Relaxed structures: Fm-3m TiN(100) on Ibam SiS2(110)

13 cells of TiN(100) on 4 of SiS2(110), with [05-1] along [1-10]; the film is strained by +2.4% and +2.1% in the plane and −0.7% along its normal. The learned potential PET-MAD placed the film on the substrate, for up to three pairs of terminations. DFT then relaxed up to 6 Å on each side of the interface, with the rest of the substrate held and the rest of the film rigid, and the same atoms of each slab alone.

The interface (78 N, 64 S, 32 Si and 78 Ti atoms), relaxed in r2SCAN+rVV10:
252
Lattice="0 11.0119 0 -11.0491 0 0 0 0 44.8" pbc="T T F"
S -5.527 2.63 7.088
S -0.003 2.63 7.088
S -8.29 8.136 7.088
S -2.765 8.136 7.088
S -8.291 4.526 8.32
S -2.766 4.526 8.32
S -5.529 10.031 8.32
S -0.004 10.031 8.32
Si -9.672 2.942 8.684
Si -6.907 2.942 8.682
Si -4.148 2.942 8.684
Si -1.383 2.942 8.682
Si -9.669 8.448 8.682
Si -6.91 8.447 8.684
Si -4.145 8.448 8.682
Si -1.386 8.447 8.684
S -8.289 1.352 9.022
S -2.764 1.352 9.022
S -5.526 6.858 9.022
S -0.002 6.858 9.022
S -5.528 3.262 10.275
S -0.003 3.262 10.275
S -8.29 8.768 10.275
S -2.766 8.768 10.275
S -8.287 5.273 11.96
S -2.762 5.273 11.96
S -5.524 10.779 11.96
S 0 10.779 11.96
S -8.287 1.712 13.104
S -2.762 1.712 13.104
S -5.524 7.218 13.104
S 0 7.218 13.104
Si -9.668 0.148 13.539
Si -6.906 0.148 13.539
Si -4.143 0.148 13.539
Si -1.381 0.148 13.539
Si -9.668 5.654 13.539
Si -6.906 5.654 13.539
Si -4.143 5.654 13.539
Si -1.381 5.654 13.539
S -5.524 4.09 13.973
S 0 4.09 13.973
S -8.287 9.596 13.973
S -2.762 9.596 13.973
S -5.524 0.529 15.117
S 0 0.529 15.117
S -8.287 6.035 15.117
S -2.762 6.035 15.117
S -8.287 2.446 16.771
S -2.762 2.446 16.771
S -5.524 7.952 16.771
S 0 7.952 16.771
S -5.524 4.391 17.914
S 0 4.391 17.914
S -8.287 9.897 17.914
S -2.762 9.897 17.914
Si -9.668 2.827 18.349
Si -6.906 2.827 18.349
Si -4.143 2.827 18.349
Si -1.381 2.827 18.349
Si -9.668 8.333 18.349
Si -6.906 8.333 18.349
Si -4.143 8.333 18.349
Si -1.381 8.333 18.349
S -5.524 1.263 18.784
S 0 1.263 18.784
S -8.287 6.769 18.784
S -2.762 6.769 18.784
S -8.29 3.209 19.932
S -2.763 3.2 19.935
S -5.522 8.699 19.937
S 0.001 8.718 19.93
S -2.728 10.536 21.545
S -5.753 4.988 21.612
S -11.039 5.178 21.563
S -8.014 10.709 21.555
S -10.956 1.612 22.432
S -2.954 7.053 22.389
S -5.287 1.636 22.808
S -8.312 7.211 22.758
Si -1.213 0.013 22.968
Si -9.527 0.138 22.99
Si -4.236 5.482 23.03
Si -1.506 5.624 22.989
Si -6.741 0.139 23.216
Si -7.027 5.569 23.236
Si -9.782 5.733 23.204
Si -3.982 11.007 23.221
S -10.822 9.538 23.492
S -2.783 4.017 23.599
S -8.5 4.162 23.894
S -5.445 9.568 23.862
S -2.455 0.463 24.64
S -8.256 0.744 24.597
S -5.497 6.055 24.648
S -0.271 6.339 24.562
N -10.645 0.178 27.169
N -6.365 1.031 27.178
N -2.138 1.896 27.224
N -8.935 2.727 27.192
N -4.69 3.558 27.176
N -0.432 4.393 27.196
N -7.253 5.255 27.198
N -2.982 6.107 27.166
N -9.763 6.959 27.183
N -5.538 7.819 27.21
N -1.29 8.652 27.168
N -8.085 9.482 27.182
N -3.852 10.336 27.203
Ti -8.501 0.593 27.278
Ti -4.277 1.463 27.333
Ti -0.014 2.303 27.323
Ti -6.808 3.142 27.325
Ti -2.571 3.988 27.308
Ti -9.333 4.819 27.32
Ti -5.132 5.684 27.286
Ti -0.836 6.513 27.285
Ti -7.681 7.394 27.328
Ti -3.397 8.222 27.319
Ti -10.228 9.083 27.306
Ti -5.936 9.908 27.309
Ti -1.734 10.771 27.294
Ti -10.628 0.175 29.293
N -8.516 0.599 29.286
Ti -6.409 1.018 29.302
N -4.268 1.453 29.29
Ti -2.133 1.872 29.312
N -0.012 2.296 29.284
Ti -8.933 2.697 29.307
N -6.809 3.141 29.286
Ti -4.684 3.591 29.308
N -2.562 3.991 29.279
Ti -0.443 4.423 29.305
N -9.357 4.833 29.284
Ti -7.221 5.26 29.308
N -5.108 5.688 29.289
Ti -2.988 6.104 29.29
N -0.866 6.531 29.28
Ti -9.802 6.956 29.302
N -7.666 7.383 29.286
Ti -5.531 7.791 29.307
N -3.407 8.222 29.281
Ti -1.283 8.645 29.296
N -10.212 9.073 29.275
Ti -8.088 9.517 29.302
N -5.959 9.916 29.281
Ti -3.833 10.339 29.31
N -1.708 10.765 29.282
N -10.637 0.178 31.405
Ti -8.51 0.6 31.372
N -6.385 1.025 31.407
Ti -4.257 1.446 31.377
N -2.137 1.873 31.413
Ti -0.011 2.294 31.376
N -8.937 2.719 31.409
Ti -6.812 3.144 31.373
N -4.687 3.566 31.409
Ti -2.564 3.992 31.375
N -0.436 4.413 31.409
Ti -9.362 4.84 31.376
N -7.237 5.261 31.411
Ti -5.115 5.684 31.374
N -2.986 6.108 31.404
Ti -0.854 6.529 31.369
N -9.785 6.956 31.407
Ti -7.662 7.376 31.377
N -5.536 7.802 31.411
Ti -3.408 8.227 31.373
N -1.287 8.648 31.405
Ti -10.216 9.072 31.37
N -8.087 9.495 31.407
Ti -5.961 9.921 31.375
N -3.837 10.343 31.411
Ti -1.716 10.768 31.373
Ti -10.637 0.179 33.492
N -8.509 0.601 33.466
Ti -6.387 1.026 33.492
N -4.259 1.448 33.466
Ti -2.138 1.873 33.492
N -0.01 2.295 33.466
Ti -8.937 2.72 33.492
N -6.809 3.142 33.466
Ti -4.687 3.567 33.492
N -2.559 3.989 33.466
Ti -0.438 4.414 33.492
N -9.359 4.836 33.466
Ti -7.237 5.261 33.492
N -5.109 5.683 33.466
Ti -2.987 6.108 33.492
N -0.86 6.53 33.466
Ti -9.787 6.955 33.492
N -7.659 7.378 33.466
Ti -5.537 7.802 33.492
N -3.409 8.225 33.466
Ti -1.288 8.649 33.492
N -10.209 9.072 33.466
Ti -8.087 9.497 33.492
N -5.959 9.919 33.466
Ti -3.837 10.344 33.492
N -1.71 10.766 33.466
N -10.634 0.176 35.579
Ti -8.51 0.601 35.559
N -6.384 1.024 35.579
Ti -4.261 1.448 35.559
N -2.134 1.871 35.579
Ti -0.011 2.295 35.559
N -8.934 2.718 35.579
Ti -6.811 3.142 35.559
N -4.684 3.565 35.579
Ti -2.561 3.989 35.559
N -0.435 4.412 35.579
Ti -9.36 4.836 35.559
N -7.234 5.259 35.579
Ti -5.111 5.683 35.559
N -2.984 6.106 35.579
Ti -0.861 6.53 35.559
N -9.784 6.953 35.579
Ti -7.66 7.377 35.559
N -5.534 7.8 35.579
Ti -3.411 8.224 35.559
N -1.284 8.647 35.579
Ti -10.21 9.071 35.559
N -8.084 9.494 35.579
Ti -5.961 9.918 35.559
N -3.834 10.341 35.579
Ti -1.711 10.765 35.559
Ti -10.633 0.176 37.538
Ti -6.384 1.024 37.538
Ti -2.134 1.871 37.538
Ti -8.934 2.718 37.538
Ti -4.684 3.565 37.538
Ti -0.434 4.412 37.538
Ti -7.234 5.259 37.538
Ti -2.984 6.106 37.538
Ti -9.784 6.953 37.538
Ti -5.534 7.8 37.538
Ti -1.284 8.647 37.538
Ti -8.084 9.494 37.538
Ti -3.834 10.341 37.538
N -8.508 0.602 37.699
N -4.258 1.449 37.699
N -0.009 2.296 37.699
N -6.808 3.143 37.699
N -2.558 3.99 37.699
N -9.358 4.837 37.699
N -5.108 5.684 37.699
N -0.859 6.531 37.699
N -7.658 7.379 37.699
N -3.408 8.226 37.699
N -10.208 9.073 37.699
N -5.958 9.92 37.699
N -1.708 10.767 37.699

The strained slab of Fm-3m TiN(100) alone (78 N and 78 Ti atoms), relaxed in r2SCAN+rVV10:
156
Lattice="0 11.0119 0 -11.0491 0 0 0 0 24" pbc="T T F"
N -10.636 0.182 6.736
N -6.386 1.029 6.736
N -2.136 1.876 6.736
N -8.936 2.723 6.736
N -4.686 3.57 6.736
N -0.436 4.417 6.736
N -7.236 5.264 6.736
N -2.986 6.112 6.736
N -9.785 6.959 6.736
N -5.536 7.806 6.736
N -1.286 8.653 6.736
N -8.086 9.5 6.736
N -3.836 10.347 6.736
Ti -8.511 0.606 6.891
Ti -4.261 1.452 6.891
Ti -0.012 2.3 6.891
Ti -6.811 3.147 6.891
Ti -2.562 3.993 6.891
Ti -9.36 4.84 6.891
Ti -5.111 5.688 6.891
Ti -0.861 6.535 6.891
Ti -7.661 7.382 6.891
Ti -3.411 8.229 6.891
Ti -10.211 9.076 6.891
Ti -5.961 9.923 6.891
Ti -1.711 10.77 6.891
Ti -10.635 0.182 8.878
N -8.511 0.606 8.853
Ti -6.386 1.029 8.878
N -4.261 1.453 8.853
Ti -2.136 1.877 8.878
N -0.011 2.3 8.853
Ti -8.936 2.723 8.878
N -6.811 3.147 8.853
Ti -4.686 3.571 8.878
N -2.561 3.994 8.853
Ti -0.436 4.418 8.878
N -9.36 4.841 8.853
Ti -7.236 5.265 8.877
N -5.111 5.688 8.853
Ti -2.986 6.112 8.878
N -0.861 6.535 8.853
Ti -9.786 6.959 8.878
N -7.661 7.382 8.852
Ti -5.536 7.806 8.878
N -3.411 8.229 8.853
Ti -1.286 8.653 8.878
N -10.21 9.076 8.853
Ti -8.086 9.5 8.878
N -5.961 9.923 8.853
Ti -3.836 10.347 8.878
N -1.711 10.77 8.853
Ti -8.51 0.606 10.94
Ti -4.261 1.452 10.94
Ti -0.011 2.3 10.94
Ti -6.811 3.147 10.94
Ti -2.561 3.994 10.94
Ti -9.36 4.841 10.94
Ti -5.111 5.688 10.94
Ti -0.861 6.535 10.94
Ti -7.66 7.382 10.94
Ti -3.411 8.229 10.94
Ti -10.21 9.076 10.94
Ti -5.961 9.922 10.94
Ti -1.711 10.77 10.94
N -10.635 0.182 10.98
N -6.385 1.028 10.98
N -2.136 1.876 10.98
N -8.935 2.723 10.98
N -4.686 3.57 10.98
N -0.436 4.417 10.98
N -7.235 5.264 10.98
N -2.985 6.111 10.98
N -9.785 6.958 10.98
N -5.535 7.805 10.98
N -1.286 8.653 10.98
N -8.085 9.5 10.98
N -3.836 10.347 10.98
N -8.509 0.605 13.036
N -4.259 1.452 13.036
N -0.009 2.299 13.036
N -6.809 3.146 13.036
N -2.559 3.994 13.036
N -9.358 4.841 13.036
N -5.109 5.688 13.036
N -0.859 6.535 13.036
N -7.659 7.382 13.036
N -3.409 8.229 13.036
N -10.208 9.076 13.036
N -5.959 9.923 13.036
N -1.709 10.77 13.036
Ti -10.636 0.183 13.061
Ti -6.387 1.03 13.061
Ti -2.137 1.877 13.061
Ti -8.937 2.724 13.061
Ti -4.687 3.571 13.061
Ti -0.437 4.418 13.061
Ti -7.237 5.266 13.061
Ti -2.987 6.113 13.061
Ti -9.787 6.96 13.061
Ti -5.537 7.807 13.061
Ti -1.287 8.654 13.061
Ti -8.087 9.501 13.061
Ti -3.837 10.348 13.061
N -10.633 0.181 15.149
Ti -8.51 0.605 15.129
N -6.384 1.028 15.149
Ti -4.26 1.452 15.129
N -2.134 1.875 15.149
Ti -0.011 2.299 15.129
N -8.934 2.722 15.149
Ti -6.81 3.146 15.129
N -4.684 3.569 15.149
Ti -2.561 3.993 15.129
N -0.434 4.416 15.149
Ti -9.36 4.84 15.129
N -7.234 5.263 15.149
Ti -5.11 5.687 15.129
N -2.984 6.11 15.149
Ti -0.861 6.534 15.129
N -9.784 6.957 15.149
Ti -7.66 7.381 15.129
N -5.534 7.804 15.149
Ti -3.41 8.229 15.129
N -1.284 8.651 15.149
Ti -10.21 9.076 15.129
N -8.084 9.498 15.149
Ti -5.96 9.923 15.129
N -3.834 10.346 15.149
Ti -1.711 10.77 15.129
Ti -10.633 0.181 17.108
Ti -6.384 1.028 17.108
Ti -2.134 1.875 17.108
Ti -8.933 2.722 17.108
Ti -4.684 3.569 17.108
Ti -0.434 4.416 17.108
Ti -7.233 5.263 17.108
Ti -2.984 6.11 17.108
Ti -9.783 6.957 17.108
Ti -5.534 7.804 17.108
Ti -1.284 8.651 17.108
Ti -8.083 9.498 17.108
Ti -3.834 10.346 17.108
N -8.508 0.606 17.268
N -4.258 1.453 17.268
N -0.008 2.3 17.268
N -6.808 3.148 17.268
N -2.558 3.995 17.268
N -9.357 4.842 17.268
N -5.108 5.689 17.268
N -0.858 6.536 17.268
N -7.658 7.383 17.268
N -3.408 8.23 17.268
N -10.207 9.077 17.268
N -5.958 9.924 17.268
N -1.708 10.771 17.268
